Relaxed surfaces of CuNi2O4 (Fd-3m)

Miller indices refer to the conventional cell with roughly a = 8.3 Å. A slab's termination, or an adsorbate's site, needn't be the most stable one. Unless it was free, the lattice is the bulk crystal's, which may come from another functional.

A (100) slab with N added as an adsorbate (12 Cu, 1 N, 24 Ni and 48 O atoms, net moment 9.6 μB), relaxed in RPBE with the first 42 atoms held:
85
Lattice="5.8617 5.8617 0 -5.8617 5.8617 0 0 0 25.6512" pbc="T T F"
O -5.6 5.862 5.893
O -3.192 5.862 5.893
O 0.261 5.862 5.893
O 2.67 5.862 5.893
Ni -4.396 4.412 6.045
Ni 1.465 4.412 6.045
Ni -4.396 7.311 6.045
Ni 1.465 7.311 6.045
O 0.234 2.931 6.135
O 2.697 2.931 6.135
O 0.234 8.793 6.135
O 2.697 8.793 6.135
Cu -1.465 5.862 6.666
Cu 4.396 5.862 6.666
Ni 0.003 2.931 8.029
Ni 2.928 2.931 8.029
Ni 0.003 8.793 8.029
Ni 2.928 8.793 8.029
O -1.465 1.631 8.099
O 1.465 1.665 8.071
O -1.465 4.231 8.099
O 1.465 4.196 8.071
O -1.465 7.493 8.099
O 1.465 7.527 8.071
O -1.465 10.093 8.099
O 1.465 10.058 8.071
Cu -4.396 5.862 9.096
Cu 1.465 5.862 9.096
O -2.771 2.931 9.965
O -0.16 2.931 9.965
O -2.771 8.793 9.965
O -0.16 8.793 9.965
Ni -1.465 1.465 10.078
Ni -1.465 4.396 10.078
Ni 4.396 4.396 10.078
Ni -1.465 7.327 10.078
O -2.771 5.862 10.19
O -0.16 5.862 10.19
O 3.09 5.862 10.19
O 5.702 5.862 10.19
Cu 1.465 2.931 11.114
Cu 1.465 8.793 11.114
O -1.465 4.551 12.022
O 4.396 4.567 12.043
O -1.465 7.16 12.027
O 4.396 7.158 12.038
Ni -2.936 5.861 12.129
Ni 0.005 5.861 12.129
O -4.394 4.568 12.249
O 1.463 4.568 12.249
Ni 2.93 5.859 12.16
O -4.416 7.157 12.24
O 1.485 7.157 12.24
Ni 0.001 11.72 12.16
Cu -1.465 2.924 13.173
Cu -1.465 8.792 13.18
O -5.675 5.856 14.131
O -3.074 5.883 14.061
O 0.144 5.883 14.061
O 2.744 5.856 14.131
Ni 1.465 1.482 14.226
Ni -4.358 4.388 14.244
Ni 1.427 4.388 14.244
Ni 1.465 7.344 14.226
O 0.143 2.924 14.325
O 2.727 2.95 14.251
O 0.204 8.812 14.251
O 2.788 8.786 14.325
Cu -1.465 6.244 15.103
Cu 4.396 5.844 15.389
O 1.61 1.626 16.239
O 1.321 7.487 16.239
Ni -0.019 2.768 16.344
Ni 2.96 3.058 16.296
O 1.34 4.198 16.26
Ni 2.949 8.629 16.344
Ni -0.029 8.92 16.296
O 1.591 10.059 16.26
O -1.465 1.563 16.433
O -1.465 7.73 16.47
O -1.465 10.123 16.453
Cu -3.27 5.924 16.854
Cu 0.339 5.924 16.854
O -1.465 3.858 17.068
N -1.465 5.174 17.068

A (100) slab with N added as an adsorbate (12 Cu, 1 N, 24 Ni and 48 O atoms, net moment 7 μB), relaxed in RPBE with the first 42 atoms held:
85
Lattice="5.8617 5.8617 0 -5.8617 5.8617 0 0 0 25.6512" pbc="T T F"
O -5.6 5.862 5.893
O -3.192 5.862 5.893
O 0.261 5.862 5.893
O 2.67 5.862 5.893
Ni -4.396 4.412 6.045
Ni 1.465 4.412 6.045
Ni -4.396 7.311 6.045
Ni 1.465 7.311 6.045
O 0.234 2.931 6.135
O 2.697 2.931 6.135
O 0.234 8.793 6.135
O 2.697 8.793 6.135
Cu -1.465 5.862 6.666
Cu 4.396 5.862 6.666
Ni 0.003 2.931 8.029
Ni 2.928 2.931 8.029
Ni 0.003 8.793 8.029
Ni 2.928 8.793 8.029
O -1.465 1.631 8.099
O 1.465 1.665 8.071
O -1.465 4.231 8.099
O 1.465 4.196 8.071
O -1.465 7.493 8.099
O 1.465 7.527 8.071
O -1.465 10.093 8.099
O 1.465 10.058 8.071
Cu -4.396 5.862 9.096
Cu 1.465 5.862 9.096
O -2.771 2.931 9.965
O -0.16 2.931 9.965
O -2.771 8.793 9.965
O -0.16 8.793 9.965
Ni -1.465 1.465 10.078
Ni -1.465 4.396 10.078
Ni 4.396 4.396 10.078
Ni -1.465 7.327 10.078
O -2.771 5.862 10.19
O -0.16 5.862 10.19
O 3.09 5.862 10.19
O 5.702 5.862 10.19
Cu 1.465 2.931 11.114
Cu 1.465 8.793 11.114
O -1.465 7.176 12.043
O 4.396 7.163 12.04
O -1.465 4.572 12.065
O 4.396 4.562 12.051
Ni -5.845 5.858 12.132
Ni 2.914 5.858 12.132
O -4.379 7.124 12.144
O 1.448 7.124 12.144
Ni -2.919 5.866 12.157
Ni -0.012 5.866 12.157
O -4.369 4.544 12.278
O 1.438 4.544 12.278
Cu -1.465 2.906 13.281
Cu -1.465 8.784 13.252
O -5.664 5.89 14.075
O -3.077 5.922 14.122
O 0.146 5.922 14.122
O 2.733 5.89 14.075
Ni 1.467 1.504 14.198
Ni -4.349 4.401 14.241
Ni 1.419 4.401 14.241
Ni 1.464 7.365 14.198
O 0.203 2.9 14.291
O 2.728 8.762 14.291
O 2.712 2.939 14.367
O 0.219 8.8 14.367
Cu 4.396 5.543 14.982
Cu -1.465 6.115 15.581
O -4.402 4.424 16.206
O 1.471 4.424 16.206
O -1.465 10.163 16.404
Ni 2.953 3.118 16.454
O -1.465 4.432 16.512
Ni -0.022 8.98 16.454
O -1.465 7.745 16.632
Cu -4.442 6.196 16.721
Cu 1.511 6.196 16.721
Ni -2.885 3.243 16.793
Ni -0.046 3.243 16.793
O 1.445 2.105 17.088
O 1.486 7.967 17.088
N -1.465 2.28 17.443
O 4.396 7.144 18.112

A (100) slab (12 Cu, 24 Ni and 48 O atoms, net moment 8.1 μB), relaxed in RPBE with the first 42 atoms held:
84
Lattice="5.8617 5.8617 0 -5.8617 5.8617 0 0 0 25.6512" pbc="T T F"
O -5.6 5.862 5.893
O -3.192 5.862 5.893
O 0.261 5.862 5.893
O 2.67 5.862 5.893
Ni -4.396 4.412 6.045
Ni 1.465 4.412 6.045
Ni -4.396 7.311 6.045
Ni 1.465 7.311 6.045
O 0.234 2.931 6.135
O 2.697 2.931 6.135
O 0.234 8.793 6.135
O 2.697 8.793 6.135
Cu -1.465 5.862 6.666
Cu 4.396 5.862 6.666
Ni 0.003 2.931 8.029
Ni 2.928 2.931 8.029
Ni 0.003 8.793 8.029
Ni 2.928 8.793 8.029
O -1.465 1.631 8.099
O 1.465 1.665 8.071
O -1.465 4.231 8.099
O 1.465 4.196 8.071
O -1.465 7.493 8.099
O 1.465 7.527 8.071
O -1.465 10.093 8.099
O 1.465 10.058 8.071
Cu -4.396 5.862 9.096
Cu 1.465 5.862 9.096
O -2.771 2.931 9.965
O -0.16 2.931 9.965
O -2.771 8.793 9.965
O -0.16 8.793 9.965
Ni -1.465 1.465 10.078
Ni -1.465 4.396 10.078
Ni 4.396 4.396 10.078
Ni -1.465 7.327 10.078
O -2.771 5.862 10.19
O -0.16 5.862 10.19
O 3.09 5.862 10.19
O 5.702 5.862 10.19
Cu 1.465 2.931 11.114
Cu 1.465 8.793 11.114
O -1.465 4.555 12.035
O 4.396 4.556 12.035
O -4.396 4.601 12.146
O 1.466 4.601 12.146
O -1.465 7.157 12.053
O 4.396 7.156 12.053
Ni -2.929 5.862 12.151
Ni -0.002 5.862 12.151
Ni 2.933 5.862 12.151
Ni 5.86 5.862 12.151
O -4.396 7.177 12.279
O 1.466 7.177 12.279
Cu -1.465 2.944 13.214
Cu -1.465 8.806 13.214
O -5.695 5.828 14.11
O -3.098 5.828 14.11
O 0.167 5.828 14.11
O 2.764 5.828 14.11
Ni 1.465 4.384 14.195
Ni -4.396 7.323 14.219
Ni 1.466 7.323 14.219
Ni 1.465 10.246 14.195
O 0.207 2.951 14.317
O 2.724 2.951 14.317
O 0.207 8.813 14.317
O 2.724 8.813 14.317
Cu -1.465 5.698 15.566
Cu 4.396 5.698 15.564
O 1.465 1.527 16.177
O 1.466 7.389 16.177
O -1.465 1.595 16.333
O -1.465 7.457 16.334
Ni -0.039 2.801 16.376
Ni -2.892 8.662 16.376
Ni -0.039 8.662 16.376
Ni 2.97 8.662 16.376
O -1.465 4.035 16.541
O -1.465 9.897 16.541
Cu -4.396 5.634 16.691
Cu 1.466 5.634 16.691
O 1.465 3.857 16.934
O 1.465 9.719 16.934

A (100) slab with CH3 added as an adsorbate (1 C, 12 Cu, 3 H, 24 Ni and 48 O atoms, net moment 10 μB), relaxed in RPBE with the first 42 atoms held:
88
Lattice="5.8617 5.8617 0 -5.8617 5.8617 0 0 0 25.6512" pbc="T T F"
Cu -4.396 5.862 6.383
Cu 1.465 5.862 6.383
O -1.465 1.702 6.706
O -1.465 4.159 6.706
O -1.465 7.564 6.706
O -1.465 10.021 6.706
O 1.465 1.73 6.849
Ni -2.869 2.931 6.848
Ni -0.062 2.931 6.848
O 1.465 4.132 6.849
O 1.465 7.591 6.849
Ni -2.869 8.793 6.848
Ni -0.062 8.793 6.848
O 1.465 9.994 6.849
Cu -1.465 5.862 7.645
Cu 4.396 5.862 7.645
Ni 1.465 1.477 8.92
O 0.188 2.931 8.882
O 2.743 2.931 8.882
Ni 1.465 4.384 8.92
Ni 1.465 7.339 8.92
O 0.188 8.793 8.882
O 2.743 8.793 8.882
Ni 1.465 10.246 8.92
O -5.695 5.862 9.007
O -3.097 5.862 9.007
O 0.166 5.862 9.007
O 2.765 5.862 9.007
Cu -1.465 2.931 9.965
Cu -1.465 8.793 9.965
O -4.396 4.556 10.888
O 1.465 4.556 10.888
O -4.396 7.168 10.888
O 1.465 7.168 10.888
Ni 0 0 11.001
Ni -2.931 5.862 11.001
Ni 0 5.862 11.001
Ni 2.931 5.862 11.001
O -1.465 4.556 11.114
O 4.396 4.556 11.114
O -1.465 7.168 11.114
O 4.396 7.168 11.114
Cu 1.469 2.931 12.03
Cu 1.469 8.793 12.03
O -2.747 5.862 12.956
O -0.181 5.862 12.953
O 3.11 5.862 12.964
O 5.681 5.862 12.963
Ni -1.465 4.391 13.068
Ni 4.395 4.403 13.085
Ni -1.465 7.333 13.068
Ni 4.395 7.321 13.085
O -2.748 2.925 13.182
O -0.179 2.916 13.18
O -2.748 8.798 13.182
O -0.179 8.807 13.18
Cu -4.392 5.862 14.038
Cu 1.46 5.862 14.047
O -1.462 4.23 15.033
O -1.462 7.494 15.033
O -1.47 1.623 15.063
O 1.486 1.646 15.093
Ni 0.01 2.916 15.118
Ni 2.926 2.933 15.132
O 1.458 4.195 15.081
O 1.458 7.528 15.081
Ni 0.01 8.807 15.118
Ni 2.926 8.791 15.132
O -1.47 10.101 15.063
O 1.486 10.078 15.093
Cu -1.243 5.862 16.12
Cu 4.403 5.862 16.498
O 0.22 2.927 17.012
O 2.679 2.933 17.042
O 0.22 8.797 17.012
O 2.679 8.79 17.042
Ni 1.465 4.422 17.126
Ni 1.465 7.302 17.126
Ni 1.446 1.484 17.15
Ni 1.446 10.239 17.15
O -5.588 5.862 17.298
O 0.262 5.862 17.322
O 2.675 5.862 17.298
O -3.104 5.862 17.477
C -2.675 5.862 18.868
H -2.068 4.965 19.053
H -2.068 6.759 19.053
H -3.546 5.862 19.542

A (100) slab with CH3 added as an adsorbate (1 C, 12 Cu, 3 H, 24 Ni and 48 O atoms, net moment 11.1 μB), relaxed in RPBE with the first 42 atoms held:
88
Lattice="5.8617 5.8617 0 -5.8617 5.8617 0 0 0 25.6512" pbc="T T F"
Cu -4.396 5.862 6.383
Cu 1.465 5.862 6.383
O -1.465 1.702 6.706
O -1.465 4.159 6.706
O -1.465 7.564 6.706
O -1.465 10.021 6.706
O 1.465 1.73 6.849
Ni -2.869 2.931 6.848
Ni -0.062 2.931 6.848
O 1.465 4.132 6.849
O 1.465 7.591 6.849
Ni -2.869 8.793 6.848
Ni -0.062 8.793 6.848
O 1.465 9.994 6.849
Cu -1.465 5.862 7.645
Cu 4.396 5.862 7.645
Ni 1.465 1.477 8.92
O 0.188 2.931 8.882
O 2.743 2.931 8.882
Ni 1.465 4.384 8.92
Ni 1.465 7.339 8.92
O 0.188 8.793 8.882
O 2.743 8.793 8.882
Ni 1.465 10.246 8.92
O -5.695 5.862 9.007
O -3.097 5.862 9.007
O 0.166 5.862 9.007
O 2.765 5.862 9.007
Cu -1.465 2.931 9.965
Cu -1.465 8.793 9.965
O -4.396 4.556 10.888
O 1.465 4.556 10.888
O -4.396 7.168 10.888
O 1.465 7.168 10.888
Ni 0 0 11.001
Ni -2.931 5.862 11.001
Ni 0 5.862 11.001
Ni 2.931 5.862 11.001
O -1.465 4.556 11.114
O 4.396 4.556 11.114
O -1.465 7.168 11.114
O 4.396 7.168 11.114
Cu 1.497 2.931 12.02
Cu 1.448 8.793 12.023
O -2.748 5.866 12.969
O -0.172 5.856 12.959
O 3.113 5.858 12.969
O 5.689 5.867 12.959
Ni -1.457 1.466 13.06
O -2.741 2.931 13.147
O -0.19 2.931 13.061
Ni -1.457 4.396 13.06
Ni 4.395 4.4 13.1
Ni -1.466 7.324 13.1
O -2.763 8.793 13.221
O -0.191 8.793 13.188
Cu 1.465 5.818 14.073
Cu -4.397 5.906 14.073
O -1.448 1.633 15.013
O -1.448 4.229 15.013
Ni -2.916 2.931 15.082
Ni -0.016 2.931 15.099
O -1.447 7.494 15.086
O 1.484 7.523 15.059
Ni 0.024 8.793 15.127
O -1.447 10.091 15.086
O 1.484 10.062 15.059
O 1.431 1.675 15.194
Ni 2.93 2.931 15.175
O 1.431 4.186 15.194
Cu 4.505 5.82 16.452
Cu -1.357 5.903 16.452
O 0.299 8.793 17.022
O 2.767 8.793 16.973
O 2.774 2.931 17.07
Ni -4.318 4.397 17.099
Ni 1.544 7.327 17.099
Ni 1.572 4.456 17.202
O -3.089 5.833 17.249
O 2.773 5.89 17.249
Ni -4.289 7.268 17.202
O -5.514 5.836 17.326
O 0.348 5.887 17.326
O 0.318 2.931 17.468
C -0.407 2.931 18.716
H -1.042 2.037 18.771
H -1.042 3.825 18.771
H 0.296 2.931 19.566

A (100) slab with CH3 added as an adsorbate (1 C, 12 Cu, 3 H, 24 Ni and 48 O atoms, net moment 7.1 μB), relaxed in RPBE with the first 42 atoms held:
88
Lattice="5.8617 5.8617 0 -5.8617 5.8617 0 0 0 25.6512" pbc="T T F"
O -5.6 5.862 5.893
O -3.192 5.862 5.893
O 0.261 5.862 5.893
O 2.67 5.862 5.893
Ni -4.396 4.412 6.045
Ni 1.465 4.412 6.045
Ni -4.396 7.311 6.045
Ni 1.465 7.311 6.045
O 0.234 2.931 6.135
O 2.697 2.931 6.135
O 0.234 8.793 6.135
O 2.697 8.793 6.135
Cu -1.465 5.862 6.666
Cu 4.396 5.862 6.666
Ni 0.003 2.931 8.029
Ni 2.928 2.931 8.029
Ni 0.003 8.793 8.029
Ni 2.928 8.793 8.029
O -1.465 1.631 8.099
O 1.465 1.665 8.071
O -1.465 4.231 8.099
O 1.465 4.196 8.071
O -1.465 7.493 8.099
O 1.465 7.527 8.071
O -1.465 10.093 8.099
O 1.465 10.058 8.071
Cu -4.396 5.862 9.096
Cu 1.465 5.862 9.096
O -2.771 2.931 9.965
O -0.16 2.931 9.965
O -2.771 8.793 9.965
O -0.16 8.793 9.965
Ni -1.465 1.465 10.078
Ni -1.465 4.396 10.078
Ni 4.396 4.396 10.078
Ni -1.465 7.327 10.078
O -2.771 5.862 10.19
O -0.16 5.862 10.19
O 3.09 5.862 10.19
O 5.702 5.862 10.19
Cu 1.465 2.931 11.114
Cu 1.465 8.793 11.114
O -1.465 7.187 12.027
O 4.396 7.173 12.043
O -1.465 4.569 12.053
O 4.396 4.563 12.066
Ni -2.942 5.864 12.132
Ni 0.011 5.864 12.132
O -4.406 7.128 12.15
O 1.475 7.128 12.15
Ni 2.94 5.864 12.156
Ni 5.852 5.864 12.156
O -4.429 4.536 12.285
O 1.498 4.536 12.285
Cu -1.465 2.92 13.245
Cu -1.465 8.766 13.252
O -5.71 5.917 14.115
O -3.111 5.899 14.074
O 0.18 5.899 14.074
O 2.779 5.917 14.115
Ni 1.468 1.489 14.218
Ni 1.5 4.401 14.234
Ni 1.462 7.351 14.218
Ni 1.431 10.262 14.234
O 0.22 2.926 14.359
O 2.759 2.885 14.406
O 0.172 8.747 14.406
O 2.711 8.788 14.359
Cu -1.465 5.623 15.062
Cu 4.396 6.077 15.571
O -4.4 4.403 16.191
O 1.469 4.403 16.191
Ni -2.889 3.103 16.432
Ni -0.042 3.103 16.432
O -1.465 4.306 16.424
O -1.465 10.207 16.43
Ni 2.94 3.163 16.508
Ni -0.009 9.024 16.508
O -1.465 1.861 16.61
Cu -4.426 6.173 16.688
Cu 1.495 6.173 16.688
O 1.453 2.079 17.039
O -1.465 7.784 16.969
O 1.478 7.941 17.039
C -1.465 7.419 18.365
H -2.359 6.816 18.58
H -0.572 6.816 18.58
H -1.465 8.305 19.021

A (100) slab with O added as an adsorbate (8 Cu, 16 Ni and 33 O atoms, net moment 6.4 μB), relaxed in RPBE with the first 29 atoms held:
57
Lattice="8.2897 0 0 0 8.2897 0 0 0 22.4297" pbc="T T F"
Cu 7.254 1.036 6.453
O 2.248 0.187 6.749
O 3.97 1.886 6.749
O 6.404 4.32 6.749
O 8.103 6.042 6.749
Ni 4.101 0.005 6.915
Ni 2.116 2.068 6.915
O 0.196 2.268 6.907
Ni 8.285 4.188 6.915
Ni 6.222 6.174 6.915
O 6.021 8.094 6.907
O 1.921 3.994 7.007
O 4.296 6.368 7.007
Cu 5.129 3.161 7.545
Cu 1.088 7.201 7.545
O 1.924 2.215 8.945
O 0.142 3.997 8.945
Ni 2.072 4.144 8.902
O 4.02 4.27 8.912
O 2.198 6.092 8.912
Ni 4.146 6.218 8.902
O 6.075 6.365 8.945
O 4.293 8.147 8.945
Ni 0.008 2.081 9.011
Ni 6.209 8.281 9.011
O 8.147 0.143 9.081
O 6.36 1.93 9.081
Cu 3.109 1.036 9.965
Cu 7.254 5.181 9.965
O 2.247 4.319 10.79
O 4.005 6.077 10.815
O 8.124 1.907 10.923
Ni 4.141 4.163 10.903
Ni 2.091 6.214 10.903
Ni 6.213 2.085 11.019
O 4.278 2.244 10.977
O 6.06 4.023 10.981
O 0.172 6.35 10.977
O 1.951 8.132 10.981
Ni 0.013 8.285 11.019
O 6.348 0.131 11.051
Cu 5.369 7.441 12.505
O 6.016 2.29 12.92
O 4.242 4.07 12.884
O 1.997 6.315 12.884
O 0.218 8.088 12.92
Ni 4.111 2.093 13.02
Ni 6.213 4.206 13.005
Ni 0.02 6.183 13.02
Ni 2.133 8.285 13.005
O 4.007 0.227 13.207
O 6.444 6.08 13.207
O 2.245 1.843 13.262
O 8.06 4.318 13.262
Cu 1.069 3.142 13.896
Cu 2.883 4.955 13.933
O 1.996 4.068 15.226

A (100) slab with O added as an adsorbate (8 Cu, 16 Ni and 33 O atoms, net moment 6.6 μB), relaxed in RPBE with the first 29 atoms held:
57
Lattice="8.2897 0 0 0 8.2897 0 0 0 22.4297" pbc="T T F"
Cu 7.254 1.036 6.453
O 2.248 0.187 6.749
O 3.97 1.886 6.749
O 6.404 4.32 6.749
O 8.103 6.042 6.749
Ni 4.101 0.005 6.915
Ni 2.116 2.068 6.915
O 0.196 2.268 6.907
Ni 8.285 4.188 6.915
Ni 6.222 6.174 6.915
O 6.021 8.094 6.907
O 1.921 3.994 7.007
O 4.296 6.368 7.007
Cu 5.129 3.161 7.545
Cu 1.088 7.201 7.545
O 1.924 2.215 8.945
O 0.142 3.997 8.945
Ni 2.072 4.144 8.902
O 4.02 4.27 8.912
O 2.198 6.092 8.912
Ni 4.146 6.218 8.902
O 6.075 6.365 8.945
O 4.293 8.147 8.945
Ni 0.008 2.081 9.011
Ni 6.209 8.281 9.011
O 8.147 0.143 9.081
O 6.36 1.93 9.081
Cu 3.109 1.036 9.965
Cu 7.254 5.181 9.965
O 2.215 4.303 10.807
O 3.998 6.067 10.79
Ni 4.112 4.165 10.948
Ni 2.089 6.216 10.854
O 1.95 8.129 10.945
O 8.167 1.929 11.04
Ni 6.196 2.097 11.047
O 4.253 2.246 11.021
O 6.018 4.043 11.018
O 6.372 0.134 11.089
O 0.131 6.337 11.053
Ni 0.023 8.264 11.055
Cu 0.906 2.857 12.493
Cu 5.533 7.456 12.643
O 2.12 6.332 12.724
O 6.003 2.321 12.942
Ni 6.216 4.223 13.025
O 0.327 8.041 12.964
Ni 2.217 8.261 12.974
Ni 4.123 2.099 13.053
O 4.146 4.05 13.098
O 8.07 4.197 13.076
Ni 0.196 6.089 13.094
O 4.083 0.218 13.203
O 2.269 1.829 13.259
O 6.573 6.051 13.325
Cu 2.613 4.88 13.98
O 1.066 5.628 14.707

A (100) slab with Cl added as an adsorbate (1 Cl, 8 Cu, 16 Ni and 32 O atoms, net moment 7.7 μB), relaxed in RPBE with the first 29 atoms held:
57
Lattice="8.2897 0 0 0 8.2897 0 0 0 22.4297" pbc="T T F"
Cu 7.254 1.036 6.453
O 2.248 0.187 6.749
O 3.97 1.886 6.749
O 6.404 4.32 6.749
O 8.103 6.042 6.749
Ni 4.101 0.005 6.915
Ni 2.116 2.068 6.915
O 0.196 2.268 6.907
Ni 8.285 4.188 6.915
Ni 6.222 6.174 6.915
O 6.021 8.094 6.907
O 1.921 3.994 7.007
O 4.296 6.368 7.007
Cu 5.129 3.161 7.545
Cu 1.088 7.201 7.545
O 1.924 2.215 8.945
O 0.142 3.997 8.945
Ni 2.072 4.144 8.902
O 4.02 4.27 8.912
O 2.198 6.092 8.912
Ni 4.146 6.218 8.902
O 6.075 6.365 8.945
O 4.293 8.147 8.945
Ni 0.008 2.081 9.011
Ni 6.209 8.281 9.011
O 8.147 0.143 9.081
O 6.36 1.93 9.081
Cu 3.109 1.036 9.965
Cu 7.254 5.181 9.965
O 2.221 4.293 10.81
O 3.997 6.069 10.81
Ni 4.13 4.16 10.901
Ni 2.089 6.201 10.901
Ni 6.199 2.09 11.027
O 4.263 2.245 10.968
O 6.045 4.026 10.968
O 0.174 6.335 10.967
O 1.954 8.116 10.967
Ni 0.018 8.272 11.026
O 6.351 0.134 11.05
O 8.156 1.939 11.05
Cu 0.838 2.913 12.527
Cu 5.377 7.451 12.527
O 5.981 2.308 12.921
O 4.203 4.087 12.866
O 2.012 6.278 12.874
O 0.233 8.056 12.92
Ni 4.079 2.101 12.991
Ni 6.189 4.211 12.991
Ni 0.026 6.152 12.989
Ni 2.137 8.264 12.989
O 4 0.231 13.195
O 2.215 1.841 13.194
O 8.059 4.29 13.195
O 6.448 6.075 13.194
Cu 3.1 5.19 14.053
Cl 3.24 5.049 16.15

A (100) slab (8 Cu, 16 Ni and 32 O atoms, net moment 8 μB), relaxed in RPBE with the first 29 atoms held:
56
Lattice="8.2897 0 0 0 8.2897 0 0 0 22.4297" pbc="T T F"
Cu 7.254 1.036 6.453
O 2.248 0.187 6.749
O 3.97 1.886 6.749
O 6.404 4.32 6.749
O 8.103 6.042 6.749
Ni 4.101 0.005 6.915
Ni 2.116 2.068 6.915
O 0.196 2.268 6.907
Ni 8.285 4.188 6.915
Ni 6.222 6.174 6.915
O 6.021 8.094 6.907
O 1.921 3.994 7.007
O 4.296 6.368 7.007
Cu 5.129 3.161 7.545
Cu 1.088 7.201 7.545
O 1.924 2.215 8.945
O 0.142 3.997 8.945
Ni 2.072 4.144 8.902
O 4.02 4.27 8.912
O 2.198 6.092 8.912
Ni 4.146 6.218 8.902
O 6.075 6.365 8.945
O 4.293 8.147 8.945
Ni 0.008 2.081 9.011
Ni 6.209 8.281 9.011
O 8.147 0.143 9.081
O 6.36 1.93 9.081
Cu 3.109 1.036 9.965
Cu 7.254 5.181 9.965
Ni 4.156 4.134 10.923
O 2.211 4.284 10.854
O 4.006 6.079 10.854
Ni 2.062 6.228 10.923
Ni -0.001 0.001 11.026
O 6.343 0.126 11.011
O 8.164 1.947 11.011
Ni 6.218 2.072 11.026
O 4.29 2.216 10.988
O 6.073 4 10.988
O 0.144 6.362 10.988
O 1.928 8.145 10.988
Cu 1.014 3.085 12.363
Cu 5.204 7.276 12.363
O 6.07 2.22 12.921
O 0.148 8.142 12.921
Ni 2.074 0.047 13.021
Ni 4.144 2.025 13.021
Ni 6.265 4.146 13.021
Ni 8.243 6.216 13.021
O 4.347 3.942 13.053
O 1.87 6.42 13.053
O 3.954 0.171 13.171
O 2.264 1.901 13.172
O 8.119 4.335 13.171
O 6.388 6.026 13.172
Cu 3.109 5.181 13.463
